Relaxed structures: amorphous Sn70Zn25Si5 oxide

A learned potential made each cell by melting and quenching, and DFT then relaxed it at 0 K.

A cell of the glass, with its volume free (O63Si2Sn25Zn9), relaxed in r2SCAN+rVV10:
99
Lattice="10.7556 0 0 0 10.7556 0 0 0 10.7556" pbc="T T T"
Sn 8.352 2.113 0.079
O 9.805 0.583 0.244
O 3.515 1.912 0.193
O 8.557 6.177 0.187
Zn 6.787 4.715 0.453
O 6.585 8.345 0.745
Sn 5.361 1.744 0.847
Sn 1.633 2.442 0.878
Sn 1.235 7.534 0.899
O 7.108 0.711 0.991
Sn 9.841 4.832 0.971
O 4.784 4.3 1.11
O 3.128 6.815 1.244
Zn 8.454 7.844 1.17
O 8.171 3.746 1.498
O 4.718 10.643 1.534
Zn 2.898 10.044 1.567
O 0.161 3.399 1.869
O 1.37 0.605 2.002
Sn 10.176 10.591 2.08
O 0.265 8.728 2.249
Sn 6.449 9.817 2.161
O 0.278 6.166 2.308
O 8.488 9.436 2.333
O 2.592 2.887 2.627
O 5.529 2.45 2.732
O 8.502 6.822 3.015
Sn 4.225 4.004 3.073
O 9.309 1.168 3.196
O 5.647 8.169 3.21
O 2.854 8.843 3.207
Zn 1.12 4.429 3.307
Sn 3.832 7.088 3.258
O 5.366 5.658 3.4
O 2.787 5.364 3.563
Sn 10.23 7.506 3.732
Zn 2.259 1.332 3.822
O 6.616 10.654 3.984
Sn 6.871 6.768 4.17
O 3.883 0.415 4.421
Sn 5.645 1.529 4.56
Sn 9.527 2.523 4.575
O 10.329 4.361 4.569
O 4.17 2.993 4.82
O 9.924 9.204 4.848
O 0.85 1.988 4.935
Zn 8.162 9.947 4.913
O 7.49 2.345 5.065
Sn 3.397 9.422 5.227
O 7.58 5.354 5.322
O 3.752 7.436 5.283
O 0.529 7.046 5.36
O 7.281 8.21 5.467
O 1.608 10.129 5.71
Zn 0.572 5.176 6.045
O 9.488 1.515 6.36
Sn 0.36 8.786 6.546
O 5.486 1.638 6.654
O 2.409 4.607 6.679
Sn 3.903 3.034 6.8
O 7.487 10.394 6.78
Sn 0.724 1.402 6.851
O 5.032 4.606 6.922
Zn 3.815 6.246 6.919
O 4.416 9.448 7.035
Sn 7.517 1.612 7.089
Sn 6.852 5.246 7.132
Sn 6.342 8.774 7.145
O 2.645 1.487 7.407
O 5.695 6.915 7.368
O 0.388 3.197 7.726
O 7.676 3.459 7.712
O 1.879 8.16 7.737
O 9.558 8.468 7.819
O 0.124 5.711 7.962
O 0.27 10.537 7.965
Zn 9.437 4.013 8.269
O 8.294 5.776 8.348
Sn 1.674 4.536 8.648
O 3.576 3.172 8.827
O 3.081 6.016 8.888
Sn 3.093 9.208 8.852
O 8.272 1.006 8.982
O 7.065 8.514 9.025
O 3.803 0.222 9.248
Sn 9.637 6.927 9.159
Sn 9.489 10.182 9.214
Si 2.997 1.638 9.256
O 1.429 1.673 9.773
O 4.505 8.274 9.799
O 9.71 3.508 10.141
Si 6.004 7.818 10.077
O 6.493 2.855 10.333
O 5.805 6.161 10.252
O 0.352 6.235 10.448
O 9.721 8.6 10.423
Sn 3.84 5.482 10.61
O 2.047 4.3 10.676
O 2.023 9.127 10.713

A cell of the glass, with its volume free (O63Si2Sn25Zn9), relaxed in r2SCAN+rVV10:
99
Lattice="10.7478 0 0 0 10.7478 0 0 0 10.7478" pbc="T T T"
O 8.921 6.955 0.032
Si 8.147 2.583 0.059
O 9.055 3.938 0.154
O 1.752 5.595 0.213
O 4.741 5.316 0.325
O 6.597 3.004 0.371
O 3.222 1.438 0.595
Sn 0.07 6.838 0.594
Sn 7.814 8.631 0.609
O 8.884 1.512 1.141
O 0.684 0.052 1.187
Si 5.437 0.044 1.327
Zn 10.601 3.527 1.359
Zn 6.039 6.225 1.42
O 7.042 10.361 1.495
Sn 3.163 5.572 1.624
O 1.189 8.003 1.628
O 10.394 5.458 2.025
O 4.543 9.608 1.998
O 6.992 7.69 2.093
Sn 2.205 1.211 2.162
O 5.338 1.331 2.247
O 9.204 9.236 2.263
O 3.999 3.874 2.356
Sn 6.053 3.116 2.539
O 4.364 6.835 2.463
O 6.879 4.944 2.672
Sn 0.432 9.505 2.727
O 0.903 2.664 2.784
Sn 8.289 0.423 2.961
O 7.662 2.233 3.419
O 2.071 5.309 3.391
O 2.156 10.37 3.437
Sn 4.7 8.437 3.59
O 10.189 0.515 3.706
Zn 8.073 8.094 3.75
O 3.405 1.815 3.793
Sn 0.149 5.944 3.89
O 0.43 8.028 4.114
Sn 3.245 3.803 4.244
O 7.69 9.877 4.428
O 5.419 3.779 4.544
O 6.14 7.444 4.55
Sn 10.733 2.29 4.63
Sn 6.859 5.497 4.634
O 8.774 6.45 4.605
O 10.173 4.193 4.691
O 3.32 7.735 4.972
O 5.015 10.055 5
Sn 3.406 0.477 5.24
O 1.8 2.897 5.463
O 7.819 4.231 5.883
O 0.485 6.217 5.905
Sn 1.413 8.21 5.874
O 3.422 4.822 5.982
Zn 6.244 2.93 6.118
O 2.031 10.195 6.14
Sn 6.821 10.206 6.206
O 7.305 1.354 6.293
O 10.087 1.607 6.349
Sn 9.488 5.262 6.43
Sn 4.182 6.647 6.54
O 4.125 1.894 6.584
O 6.092 5.949 6.564
O 10.564 9.036 6.682
Zn 0.644 0.413 7.152
Sn 2.664 3.454 7.333
O 7.906 8.873 7.315
O 2.486 7.461 7.372
Zn 8.583 2.229 7.491
O 5.124 8.131 7.556
O 8.937 6.675 7.937
O 9.471 4.019 8.024
O 5.876 10.49 7.955
O 1.483 2.026 8.076
Sn 6.889 7.232 8.059
O 6.207 2.933 8.237
O 1.496 4.793 8.321
O 4.073 5.586 8.383
Sn 9.845 8.651 8.443
Sn 4.915 1.356 8.519
O 3.388 0.002 8.712
O 0.228 10.433 8.9
Zn 0.274 3.39 8.98
O 3.775 2.992 9.108
Sn 2.347 6.494 9.13
O 6.855 5.592 9.263
Sn 4.624 9.207 9.275
Sn 5.325 4.348 9.443
O 0.467 7.394 9.409
O 8.558 1.72 9.451
Zn 8.729 5.294 9.547
Zn 2.228 1.273 9.751
O 6.439 8.252 9.868
O 3.396 7.896 10.098
O 9.014 9.591 10.107
O 5.315 0.076 10.449
Sn 10.124 0.588 10.458
O 0.492 2.33 10.566

A cell of the glass, with its volume free (O65Si2Sn26Zn9), relaxed in r2SCAN+rVV10:
102
Lattice="10.9732 0 0 0 10.9732 0 0 0 10.9732" pbc="T T T"
O 1.429 8.176 0.066
O 6.596 10.015 0.084
Sn 7.863 0.659 0.301
Zn 1.285 3.966 0.317
O 6.055 5.515 0.347
Sn 8.859 3.593 0.352
O 9.789 7.804 0.39
Sn 7.929 8.483 0.443
O 4.492 2.662 0.525
O 9.573 1.729 0.691
Sn 2.887 7.134 0.811
O 2.923 4.895 1.032
Sn 10.967 9.334 1.074
O 10.579 4.428 1.175
O 8.989 10.098 1.152
Si 2.945 10.492 1.213
O 3.615 8.972 1.549
Zn 5.651 10.204 1.747
O 1.486 10.615 1.907
O 4.036 0.465 1.975
O 6.778 1.033 1.977
O 7.084 7.687 2.025
O 7.958 3.998 2.143
Sn 5.223 2.197 2.286
Sn 6.725 5.685 2.261
O 4.724 6.65 2.464
O 2.28 6.869 2.7
O 5.29 4.181 2.754
O 9.102 6.218 2.91
Sn 3.467 5.083 3.047
O 0.241 8.714 2.967
Sn 9.861 4.395 3.128
O 10.395 2.51 3.45
O 5.461 9.374 3.415
Sn 3.799 8.105 3.601
O 2.463 3.685 4
Zn 1.172 10.159 4.007
Sn 10.21 7.382 4.098
O 8.808 8.898 4.071
O 4.851 2.036 4.2
O 0.279 5.505 4.249
O 6.757 6.278 4.334
Sn 6.941 8.385 4.263
O 2.308 0.807 4.777
O 8.757 3.899 4.929
O 3.311 6.087 4.879
O 2.716 9.13 4.876
Si 3.82 1.299 5.147
Sn 9.823 2.149 5.284
O 10.774 0.289 5.372
O 5.1 8.011 5.427
Sn 1.627 4.663 5.52
O 4.676 0.037 5.723
O 0.041 8.43 5.654
O 9.107 6.635 5.843
Zn 9.394 9.891 5.809
Sn 7.668 5.231 5.902
O 7.281 9.694 5.945
O 5.667 4.499 6.1
O 0.556 2.973 6.21
Sn 4.69 6.254 6.361
Zn 6.415 0.397 6.542
O 8.41 1.478 6.536
O 3.4 2.208 6.492
Sn 1.412 1.013 6.622
Sn 3.86 9.382 6.638
O 0.737 5.669 7.06
O 3.228 4.923 7.213
O 6.684 6.729 7.261
Sn 10.381 7.475 7.288
O 3.57 7.519 7.487
Sn 4.688 3.369 7.594
O 2.412 10.441 7.557
O 8.004 4.267 7.719
O 9.113 9.02 7.686
O 6.075 1.91 7.76
Sn 7.145 8.713 7.801
O 5.452 9.703 7.929
O 0.177 1.035 8.073
Zn 10.585 4.524 8.31
Sn 7.982 2.286 8.405
O 1.011 7.952 8.437
Sn 2.2 6.329 8.507
O 9.5 6.241 8.588
O 5.614 4.768 8.874
Sn 7.394 5.748 9.127
O 3.56 3.223 9.24
O 8.609 0.57 9.345
O 9.77 3.105 9.317
Zn 1.639 9.654 9.296
O 7.24 7.739 9.629
O 0.953 5.259 9.748
Sn 10.703 1.273 9.961
O 3.595 6.399 10.032
Zn 3.172 1.648 10.322
O 0.137 10.348 10.317
O 7.287 2.622 10.393
Zn 10.403 6.278 10.497
Sn 4.523 4.486 10.608
O 2.997 10.71 10.573
O 1.339 2.191 10.685
O 8.528 5.428 10.714

A cell of the glass, with its volume free (O63SiSn26Zn9), relaxed in r2SCAN+rVV10:
99
Lattice="10.7741 0 0 0 10.7741 0 0 0 10.7741" pbc="T T T"
O 6.557 0.521 0.025
O 8.822 9.36 0.163
Zn 1.339 1.368 0.369
Zn 7.586 2.295 0.378
O 7.809 6.426 0.391
O 5.716 8.748 0.413
O 0.034 7.39 0.668
Sn 10.719 9.359 0.915
O 2.306 9.174 1.043
Sn 8.944 4.964 1.145
O 5.261 2.507 1.236
Sn 6.046 6.969 1.218
O 2.263 2.627 1.444
O 2.639 5.787 1.356
O 0.087 4.587 1.468
Sn 6.607 10.094 1.644
O 0.061 0.454 1.672
O 7.998 3.355 1.955
Sn 0.918 6.348 2.129
Sn 3.831 1.707 2.349
O 4.861 10.538 2.537
O 5.909 5.541 2.617
O 7.028 8.329 2.595
O 7.835 0.685 2.741
Zn 1.106 3.403 2.743
O 4.319 7.468 2.669
O 9.768 9.131 2.783
O 9.239 6.2 2.88
Sn 3.248 9.183 2.856
O 2.501 0.29 3.099
O 1.606 7.888 3.287
Sn 9.847 0.238 3.477
Si 4.801 6.197 3.617
Sn 7.362 2.455 3.743
O 5.373 2.581 3.697
O 0.84 5.143 3.893
Sn 8.505 7.936 3.881
O 0.218 2.103 4.031
O 2.783 2.712 3.967
O 3.816 5.102 4.295
O 8.688 3.714 4.666
Sn 9.744 5.474 4.777
O 0.538 10.309 4.817
Sn 1.902 1.063 4.857
O 5.481 6.953 4.891
O 10.228 7.428 5.018
O 3.118 9.136 4.995
O 8.253 9.52 4.977
O 8.93 1.125 5.076
O 7.958 6.404 5.235
Sn 1.179 8.419 5.241
Sn 4.272 3.194 5.263
Zn 2.106 5.242 5.361
O 3.722 1.207 5.77
O 6.746 1.929 5.791
Sn 10.015 2.642 5.885
Zn 4.573 8.319 5.978
O 5.684 9.946 6.181
O 1.961 6.86 6.343
Sn 7.578 10.771 6.293
O 10.548 4.576 6.418
O 2.7 3.771 6.48
O 5.553 4.147 6.463
Sn 6.409 6.032 6.475
O 0.833 1.561 6.617
O 0.644 8.883 7.204
Sn 4.455 0.197 7.385
O 5.181 7.187 7.471
O 8.995 2.714 7.62
Sn 6.958 2.989 7.609
O 7.56 4.986 7.689
O 9.259 10.692 7.746
O 6.744 0.783 8.025
O 2.515 10.559 8.007
Sn 0.499 10.764 7.961
Sn 1.093 7.103 8.145
O 4.196 2.028 8.215
Zn 9.374 5.053 8.257
Sn 2.409 3.283 8.357
O 10.001 6.813 8.633
O 7.496 8.73 8.719
O 1.755 5.237 8.835
O 4.667 9.723 8.955
Zn 5.706 8.068 9.147
O 1.023 2.087 9.203
Zn 9.95 2.657 9.43
O 2.537 7.683 9.428
Sn 7.993 10.554 9.451
O 6.499 3.03 9.551
O 3.604 3.829 9.876
Zn 8.721 7.635 9.86
Sn 2.915 9.698 9.945
O 0.788 10.152 9.917
O 9.175 4.26 10.058
Sn 4.804 2.135 10.163
O 9.026 1.28 10.287
Sn 3.168 5.797 10.275
O 5.045 6.387 10.317
O 3.367 0.764 10.739

A cell of the glass, with its volume free (O63Si2Sn25Zn9), relaxed in r2SCAN+rVV10:
99
Lattice="10.8452 0 0 0 10.8452 0 0 0 10.8452" pbc="T T T"
O 8.892 5.462 0.123
Zn 0.222 2.414 0.331
O 4.876 0.329 0.42
O 8.396 8.371 0.489
Sn 3.53 1.783 0.662
O 9.097 2.947 0.73
O 1.008 4.318 0.683
O 2.366 7.327 0.89
O 0.613 9.534 0.863
Zn 9.435 9.986 0.91
O 7.75 0.22 1.096
O 1.792 1.64 1.527
O 10.634 6.818 1.51
Sn 5.562 4.443 1.638
O 10.202 0.861 1.656
Sn 8.61 6.738 1.694
O 3.718 5.303 1.783
O 6.626 6.225 2.011
Sn 5.994 10.695 1.998
O 4.776 2.595 2.078
Sn 8.466 1.775 2.333
O 5.355 8.874 2.338
Sn 1.218 8.007 2.373
Sn 0.351 4.969 2.485
Sn 1.001 0.158 2.606
O 7.188 3.621 2.66
O 2.444 9.547 2.824
O 9.332 5.35 3.155
O 8.137 8.073 3.241
O 4.414 0.407 3.335
O 6.8 1.147 3.296
O 10.764 9.212 3.308
O 1.725 3.928 3.506
O 1.374 6.456 3.595
Sn 6.154 7.419 3.606
Sn 3.145 5.441 3.813
O 9.345 2.741 3.925
Sn 5.29 2.238 4.035
O 4.889 4.466 3.959
O 4.109 7.262 3.996
O 8.898 0.17 4.061
Sn 4.038 9.409 4.067
O 0.979 1.107 4.311
Sn 8.034 4.279 4.404
Sn 9.238 9.137 4.568
O 7.011 6.078 4.893
O 5.904 8.984 4.876
Zn 1.918 2.75 5.093
Sn 10.055 1.305 5.301
O 3.828 2.44 5.408
O 6.559 3.22 5.38
O 3.077 10.053 5.686
O 2.884 5.072 5.837
O 10.359 10.196 5.988
O 5.923 0.678 6.057
O 0.3 2.816 6.138
Zn 4.913 4.477 6.069
O 9.086 7.891 6.168
O 8.759 4.685 6.294
Zn 6.121 9.71 6.657
Sn 7.705 6.368 6.803
O 8.892 1.817 6.916
Sn 4.225 1.238 7.009
Zn 7.031 2.086 6.975
O 1.108 7.883 7.092
O 3.616 7.301 7.295
O 2.333 1.587 7.423
Sn 2.706 9.146 7.394
O 5.902 5.422 7.53
Sn 1.96 5.876 7.492
O 6.537 8.001 7.459
Sn 9.977 3.399 7.631
Sn 10.27 9.059 7.596
O 0.089 5.127 7.881
O 4.456 10.256 7.916
O 5.41 2.507 8.012
O 1.07 10.339 8.317
O 8.562 9.868 8.368
O 3.042 4.667 8.625
Sn 5.076 7.021 8.609
Si 1.548 1.066 8.739
O 8.379 6.649 8.678
O 8.624 3.685 9.061
Zn 5.002 4.017 9.119
O 0.318 2.07 9.168
O 10.386 8.19 9.428
Sn 7.776 8.421 9.424
O 3.029 8.776 9.402
Zn 10.177 6.089 9.461
O 1.442 6.406 9.562
O 2.646 0.853 9.912
O 5.838 8.478 9.889
Zn 4.5 9.97 9.874
O 4.71 5.914 10.187
Sn 1.354 8.307 10.282
Si 8.258 3.982 10.599
O 3.882 3.514 10.703
Sn 2.78 5.296 10.723
O 6.638 3.95 10.798

A cell of the glass, with its volume free (O63Si2Sn25Zn9), relaxed in r2SCAN+rVV10:
99
Lattice="10.8276 0 0 0 10.8276 0 0 0 10.8276" pbc="T T T"
O 1.613 0.844 0.027
Sn 1.327 3.761 0.019
Sn 6.318 5.508 0.027
Sn 1.469 7.092 0.216
O 10.502 2.701 0.385
O 8.213 5.306 0.477
O 8.082 8.771 0.626
O 6.794 2.256 0.737
O 0.243 5.405 0.725
O 2.482 8.783 0.662
O 5.547 7.184 0.902
Sn 10.709 0.785 1.02
Sn 4.891 2.905 0.962
O 5.779 10.154 1.013
O 2.836 3.013 1.308
O 5.277 4.773 1.701
Zn 9.861 8.275 1.668
O 8.922 0.529 1.921
Zn 9.469 4.83 1.897
O 3.288 10.819 1.95
O 0.336 9.802 2.141
Zn 8.052 2.328 2.155
O 1.381 7.194 2.288
Sn 7.246 10.133 2.305
O 0.621 1.626 2.714
Sn 2.288 9.127 2.699
Sn 4.97 6.498 2.836
Sn 2.646 1.6 2.921
O 4.666 2.139 2.931
O 9.731 6.647 2.983
O 8.766 9.067 3.128
O 9.151 3.444 3.181
O 0.702 4.743 3.271
O 3.886 8.098 3.26
O 6.987 1.002 3.387
O 6.854 6.181 3.362
Si 0.514 6.32 3.415
Zn 9.941 10.595 3.672
O 6.473 8.954 3.962
Si 5.716 1.688 4.117
Sn 0.048 3.024 4.142
Sn 8.055 7.471 4.089
O 2.159 10.566 4.209
O 2.158 2.701 4.435
O 4.208 5.55 4.442
O 0.924 7.051 4.754
O 5.008 0.517 5.001
O 6.147 2.96 4.975
O 10.252 1.194 5.115
O 10.346 9.371 5.201
O 8.849 6.848 5.793
Sn 6.062 9.693 5.781
Sn 0.963 10.66 5.838
O 0.417 3.782 5.961
O 7.748 10.641 6.131
Zn 2.301 3.197 6.25
Sn 4.642 5.93 6.263
O 6.216 7.645 6.339
Sn 10.732 7.784 6.326
O 8.583 3.164 6.369
Zn 3.917 0.83 6.676
O 1.648 8.915 6.697
O 2.01 1.269 6.841
Sn 6.609 3.102 6.904
Sn 9 1.147 6.978
O 4.472 9.821 6.958
O 3.208 4.602 7.147
O 6.287 5.106 7.065
O 0.378 6.103 7.199
O 4.788 2.397 7.336
Sn 10.083 4.188 7.484
Sn 7.633 6.764 7.532
O 10.558 10.708 7.541
O 3.712 6.974 7.642
O 9.161 8.126 7.988
Sn 3.126 8.827 8.097
O 7.397 1.769 8.221
O 10.245 2.289 8.216
Sn 2.039 5.764 8.328
O 8.673 5.282 8.393
Sn 0.949 1.077 8.835
O 2.495 10.554 8.868
Zn 3.999 2.916 8.962
O 0.402 4.69 9.126
O 1.729 7.641 9.093
O 2.112 2.789 9.185
O 7.266 10.012 9.31
O 6.681 6.992 9.359
O 4.425 9.153 9.687
Sn 9.136 9.211 9.671
Zn 6.665 1.087 9.922
O 5.263 4.031 10.001
O 10.144 0.012 10.057
Zn 9.664 5.794 10.077
O 4.571 1.375 10.341
O 2.598 5.46 10.345
Sn 6.187 8.697 10.49
O 10.331 7.749 10.636
Sn 3.36 10.575 10.763
